Relaxed structures: Fd-3m LaRu2(100) on Fm-3m LiBr(100)

1 cell of LaRu2(100) on 2 of LiBr(100), with [01-1] along [001]; the film is strained by +0.5% and +0.5% in the plane and −0.8% along its normal. The learned potential PET-MAD placed the film on the substrate, for up to three pairs of terminations. DFT then relaxed up to 6 Å on each side of the interface, with the rest of the substrate held and the rest of the film rigid, and the same atoms of each slab alone.

The interface (14 Br, 7 La, 14 Li and 14 Ru atoms), relaxed in r2SCAN+rVV10:
49
Lattice="3.8478 3.8478 0 -3.8478 3.8478 0 0 0 44.8" pbc="T T F"
Br -1.922 5.768 6.885
Br 1.925 5.768 6.885
Li 0.002 0.001 7.12
Li 0.002 3.849 7.12
Li -1.912 1.931 9.599
Li -1.912 5.779 9.599
Br 0.002 3.845 9.683
Br 0.002 7.692 9.683
Li 0 0 12.365
Br -1.924 1.924 12.365
Br 1.924 1.924 12.365
Li 0 3.848 12.365
Br 0 0 15.086
Li -1.924 1.924 15.086
Li 1.924 1.924 15.086
Br 0 3.848 15.086
Li 0 0 17.807
Br -1.924 1.924 17.807
Br 1.924 1.924 17.807
Li 0 3.848 17.807
Li 1.939 1.985 20.493
Br -0.038 3.845 20.525
Br -3.804 3.857 20.524
Li 1.914 5.718 20.494
Br 1.939 2.076 23.215
Br 1.917 5.634 23.209
Li -0.318 3.795 23.266
Li -3.526 3.914 23.264
Ru -0.919 4.856 25.89
Ru 0.923 6.72 25.901
La 1.923 3.859 25.975
Ru 0.775 1.041 27.339
Ru -0.787 2.839 27.332
La 0.002 5.768 28.421
Ru 1.04 2.973 29.273
Ru 2.822 4.72 29.256
La -1.935 3.83 30.252
Ru 2.849 2.905 31.251
Ru 0.904 4.779 31.295
La -0.031 1.885 32.207
Ru -2.912 2.914 33.107
Ru -0.989 4.798 33.09
La 1.87 3.847 34.056
Ru -1.008 2.891 35.038
Ru -2.81 4.687 35.197
La -0.049 5.781 36.026
Ru 1.036 2.888 36.801
Ru 2.868 4.694 36.795
La -1.262 3.154 37.998

The slab of Fm-3m LiBr(100) alone (14 Br and 14 Li atoms), relaxed in r2SCAN+rVV10:
28
Lattice="3.8478 3.8478 0 -3.8478 3.8478 0 0 0 30.24" pbc="T T F"
Br -1.922 5.768 6.92
Br 1.925 5.768 6.92
Li 0.002 0.001 7.155
Li 0.002 3.849 7.155
Li -1.912 1.931 9.634
Li -1.912 5.779 9.634
Br 0.002 3.845 9.718
Br 0.002 7.692 9.718
Li 0 0 12.401
Br -1.924 1.924 12.401
Br 1.924 1.924 12.401
Li 0 3.848 12.401
Br 0 0 15.121
Li -1.924 1.924 15.121
Li 1.924 1.924 15.121
Br 0 3.848 15.121
Li 0 0 17.842
Br -1.924 1.924 17.842
Br 1.924 1.924 17.842
Li 0 3.848 17.842
Br 0.001 0.001 20.525
Br 0.001 3.849 20.525
Li -1.924 1.928 20.606
Li 1.924 1.928 20.606
Li 0 0.006 23.087
Li 0 3.853 23.087
Br -1.924 1.927 23.32
Br 1.924 1.927 23.32

The strained slab of Fd-3m LaRu2(100) alone (7 La and 14 Ru atoms), relaxed in r2SCAN+rVV10:
21
Lattice="3.8478 3.8478 0 -3.8478 3.8478 0 0 0 25.6" pbc="T T F"
La 1.95 3.862 6.646
Ru -0.85 4.904 6.792
Ru 0.958 6.728 6.799
Ru -0.8 2.782 8.149
Ru 0.866 1.118 8.152
La 0.039 5.785 9.276
Ru 1.09 2.988 10.093
Ru 2.842 4.747 10.071
La -1.902 3.848 11.093
Ru 2.885 2.917 12.088
Ru 0.94 4.791 12.132
La 0.005 1.897 13.044
Ru -2.876 2.926 13.944
Ru -0.953 4.81 13.927
La 1.907 3.859 14.893
Ru -0.972 2.903 15.875
Ru -2.774 4.699 16.034
La -0.013 5.793 16.863
Ru 1.072 2.901 17.638
Ru 2.905 4.706 17.632
La -1.226 3.167 18.835

The interface (14 Br, 7 La, 14 Li and 14 Ru atoms), relaxed in r2SCAN+rVV10:
49
Lattice="3.8478 3.8478 0 -3.8478 3.8478 0 0 0 44.8" pbc="T T F"
Br -1.922 5.768 6.606
Br 1.925 5.768 6.606
Li 0.002 0.001 6.84
Li 0.002 3.849 6.84
Li -1.912 1.931 9.319
Li -1.912 5.779 9.319
Br 0.002 3.845 9.403
Br 0.002 7.692 9.403
Li 0 0 12.086
Br -1.924 1.924 12.086
Br 1.924 1.924 12.086
Li 0 3.848 12.086
Br 0 0 14.806
Li -1.924 1.924 14.806
Li 1.924 1.924 14.806
Br 0 3.848 14.806
Li 0 0 17.527
Br -1.924 1.924 17.527
Br 1.924 1.924 17.527
Li 0 3.848 17.527
Li 1.951 5.743 20.199
Li -1.921 5.76 20.229
Br 0.013 7.673 20.215
Br 0.007 3.836 20.278
Li -0.026 3.88 22.816
Br 1.991 5.698 23.049
Br -1.92 5.729 23.103
Li 0.221 7.379 24.008
Ru 2.068 5.6 25.672
La 1.416 2.328 26.144
Ru 0.358 5.125 27.223
Ru -1.252 3.321 27.354
La 3.382 4.067 28.156
Ru 0.462 3.04 29.135
Ru -1.589 5.105 29.203
La 1.403 5.917 30.153
Ru 0.49 1.103 31.065
Ru 2.396 3.086 31.101
La -0.502 3.985 32.044
Ru 2.357 4.947 33.039
Ru 0.454 6.921 32.994
La 1.405 2.071 33.949
Ru 0.597 5.123 34.909
Ru -1.491 3.059 34.978
La 3.323 4.012 35.974
Ru 0.395 3.226 36.79
Ru -1.321 4.926 36.794
La 1.493 6.033 38.044
Ru 0.736 1.424 38.286

The strained slab of Fd-3m LaRu2(100) alone (7 La and 14 Ru atoms), relaxed in r2SCAN+rVV10:
21
Lattice="3.8478 3.8478 0 -3.8478 3.8478 0 0 0 25.6" pbc="T T F"
Ru -1.441 1.518 6.504
La 1.794 2.11 6.842
Ru 0.691 4.912 8.018
Ru -0.975 3.202 8.056
La -0.119 0.147 8.923
Ru 0.86 2.993 9.88
Ru -1.205 5.078 9.936
La 1.779 5.909 10.916
Ru 0.838 1.09 11.82
Ru 2.743 3.073 11.856
La -0.154 3.973 12.8
Ru -3.046 3.061 13.75
Ru 2.705 4.934 13.794
La 1.753 2.058 14.705
Ru -1.143 3.046 15.733
Ru 0.944 5.111 15.665
La 3.671 3.999 16.729
Ru 0.742 3.213 17.545
Ru -0.973 4.914 17.55
La -2.007 2.173 18.799
Ru 1.084 1.412 19.042

The interface (14 Br, 7 La, 14 Li and 14 Ru atoms), relaxed in r2SCAN+rVV10:
49
Lattice="3.8478 3.8478 0 -3.8478 3.8478 0 0 0 44.8" pbc="T T F"
Br -1.922 5.768 6.704
Br 1.925 5.768 6.704
Li 0.002 0.001 6.938
Li 0.002 3.849 6.938
Li -1.912 1.931 9.417
Li -1.912 5.779 9.417
Br 0.002 3.845 9.501
Br 0.002 7.692 9.501
Li 0 0 12.184
Br -1.924 1.924 12.184
Br 1.924 1.924 12.184
Li 0 3.848 12.184
Br 0 0 14.905
Li -1.924 1.924 14.905
Li 1.924 1.924 14.905
Br 0 3.848 14.905
Li 0 0 17.625
Br -1.924 1.924 17.625
Br 1.924 1.924 17.625
Li 0 3.848 17.625
Br -3.845 3.847 20.333
Br -0.009 3.856 20.344
Li 1.933 5.754 20.349
Li 1.915 1.946 20.36
Li -3.724 3.8 22.772
Br 1.916 5.76 23.185
Br 1.85 1.989 23.427
Li -1.062 3.844 24.703
La 2.319 4.176 25.898
Ru -1.752 2.693 27.297
Ru 0.079 4.456 27.263
La 1.106 1.542 28.044
Ru 0.052 6.463 28.876
Ru 2.091 4.413 29.043
La -0.792 3.467 30.028
Ru 0.19 0.585 30.928
Ru 2.119 2.529 30.908
La 1.121 5.406 31.831
Ru 0.132 2.52 32.825
Ru -1.77 4.494 32.781
La 3.051 3.499 33.786
Ru -1.677 2.625 34.734
Ru 0.109 4.448 34.755
La 1.135 1.609 35.597
Ru 1.982 4.619 36.689
Ru 0.281 6.295 36.697
Ru 0.249 0.744 38.064
Ru 2.078 2.542 38.078
La -0.805 3.527 38.098

The strained slab of Fd-3m LaRu2(100) alone (7 La and 14 Ru atoms), relaxed in r2SCAN+rVV10:
21
Lattice="3.8478 3.8478 0 -3.8478 3.8478 0 0 0 25.6" pbc="T T F"
La -0.084 6.556 6.663
Ru -1.71 2.518 7.968
Ru 0.116 4.335 7.971
La 1.066 1.544 8.777
Ru 2.108 4.358 9.57
Ru 0.047 6.399 9.757
La -0.864 3.47 10.731
Ru 0.106 0.594 11.64
Ru 2.031 2.528 11.63
La 1.062 5.386 12.549
Ru 0.073 2.499 13.544
Ru -1.829 4.473 13.499
La 2.992 3.479 14.505
Ru -1.736 2.604 15.452
Ru 0.05 4.428 15.473
La 1.076 1.588 16.316
Ru 1.923 4.599 17.407
Ru 0.222 6.275 17.415
Ru 0.189 0.723 18.782
Ru 2.019 2.522 18.796
La -0.865 3.506 18.816
